Relaxed crystal structures

RhUTe (I4/mmm), relaxed in PBE:
{"group": "I4/mmm", "cell": {"a": 3.972, "c": 17.654}, "sites": [["U", "4e", 0, 0, 0.1095], ["Rh", "4c", 0, 0.5, 0], ["Te", "4e", 0, 0, 0.3117]]}

UMgSn (I4/mmm), relaxed in PBE:
{"group": "I4/mmm", "cell": {"a": 4.334, "c": 16.331}, "sites": [["U", "4e", 0, 0, 0.3189], ["Mg", "4c", 0, 0.5, 0], ["Sn", "4e", 0, 0, 0.128]]}
